Relaxed structures: KAgBr2

Biaxial strain was applied to KAgBr2 in the (0001) plane. Positive strain is tensile. Indices refer to the conventional cell of the ordered crystal (P-3m1). The atoms and the rest of the lattice relaxed, so that the only stress is the imposed one.

KAgBr2 (P-3m1), relaxed in PBEsol (VASP):
{"group": "P-3m1", "cell": {"a": 4.236, "c": 7.234}, "sites": [["Ag", "1b", 0, 0, 0.5], ["Br", "2d", "1/3", "2/3", 0.7081], ["K", "1a", 0, 0, 0]]}

KAgBr2 (P-3m1), relaxed in PBE+D3(BJ) (Quantum ESPRESSO):
{"group": "P-3m1", "cell": {"a": 4.254, "c": 7.307}, "sites": [["Ag", "1b", 0, 0, 0.5], ["Br", "2d", "1/3", "2/3", 0.7137], ["K", "1a", 0, 0, 0]]}

KAgBr2 (P-3m1), -1.5% biaxial strain in the (0001) plane, relaxed in PBEsol (VASP):
{"group": "P-3m1", "cell": {"a": 4.172, "c": 7.329}, "sites": [["Ag", "1b", 0, 0, 0.5], ["Br", "2d", "1/3", "2/3", 0.7095], ["K", "1a", 0, 0, 0]]}

KAgBr2 (P-3m1), -1.5% biaxial strain in the (0001) plane, relaxed in LDA (CP2K):
{"group": "P-3m1", "cell": {"a": 4.118, "c": 7.194}, "sites": [["Ag", "1b", 0, 0, 0.5], ["Br", "2d", "1/3", "2/3", 0.7125], ["K", "1a", 0, 0, 0]]}

KAgBr2 (P-3m1), -0.75% biaxial strain in the (0001) plane, relaxed in PBEsol (VASP):
{"group": "P-3m1", "cell": {"a": 4.204, "c": 7.281}, "sites": [["Ag", "1b", 0, 0, 0.5], ["Br", "2d", "1/3", "2/3", 0.7088], ["K", "1a", 0, 0, 0]]}

KAgBr2 (P-3m1), -0.75% biaxial strain in the (0001) plane, relaxed in LDA (CP2K):
{"group": "P-3m1", "cell": {"a": 4.15, "c": 7.142}, "sites": [["Ag", "1b", 0, 0, 0.5], ["Br", "2d", "1/3", "2/3", 0.7118], ["K", "1a", 0, 0, 0]]}

KAgBr2 (P-3m1), +0.75% biaxial strain in the (0001) plane, relaxed in PBEsol (VASP):
{"group": "P-3m1", "cell": {"a": 4.267, "c": 7.189}, "sites": [["Ag", "1b", 0, 0, 0.5], ["Br", "2d", "1/3", "2/3", 0.7074], ["K", "1a", 0, 0, 0]]}

KAgBr2 (P-3m1), +0.75% biaxial strain in the (0001) plane, relaxed in LDA (CP2K):
{"group": "P-3m1", "cell": {"a": 4.212, "c": 7.044}, "sites": [["Ag", "1b", 0, 0, 0.5], ["Br", "2d", "1/3", "2/3", 0.7103], ["K", "1a", 0, 0, 0]]}

KAgBr2 (P-3m1), +1.5% biaxial strain in the (0001) plane, relaxed in PBEsol (VASP):
{"group": "P-3m1", "cell": {"a": 4.299, "c": 7.146}, "sites": [["Ag", "1b", 0, 0, 0.5], ["Br", "2d", "1/3", "2/3", 0.7067], ["K", "1a", 0, 0, 0]]}

KAgBr2 (P-3m1), +1.5% biaxial strain in the (0001) plane, relaxed in PBE+D3(BJ) (Quantum ESPRESSO):
{"group": "P-3m1", "cell": {"a": 4.318, "c": 7.213}, "sites": [["Ag", "1b", 0, 0, 0.5], ["Br", "2d", "1/3", "2/3", 0.7126], ["K", "1a", 0, 0, 0]]}

KAgBr2 (P-3m1), +1.5% biaxial strain in the (0001) plane, relaxed in LDA (CP2K):
{"group": "P-3m1", "cell": {"a": 4.244, "c": 6.997}, "sites": [["Ag", "1b", 0, 0, 0.5], ["Br", "2d", "1/3", "2/3", 0.7096], ["K", "1a", 0, 0, 0]]}

KAgBr2 (P-3m1), +1.5% biaxial strain in the (0001) plane, other dimensions held, relaxed in PBEsol (VASP):
{"group": "P-3m1", "cell": {"a": 4.299, "c": 7.234}, "sites": [["Ag", "1b", 0, 0, 0.5], ["Br", "2d", "1/3", "2/3", 0.7064], ["K", "1a", 0, 0, 0]]}

KAgBr2 (P-3m1), +1.5% biaxial strain in the (0001) plane, other dimensions held, relaxed in LDA (CP2K):
{"group": "P-3m1", "cell": {"a": 4.244, "c": 7.093}, "sites": [["Ag", "1b", 0, 0, 0.5], ["Br", "2d", "1/3", "2/3", 0.7091], ["K", "1a", 0, 0, 0]]}
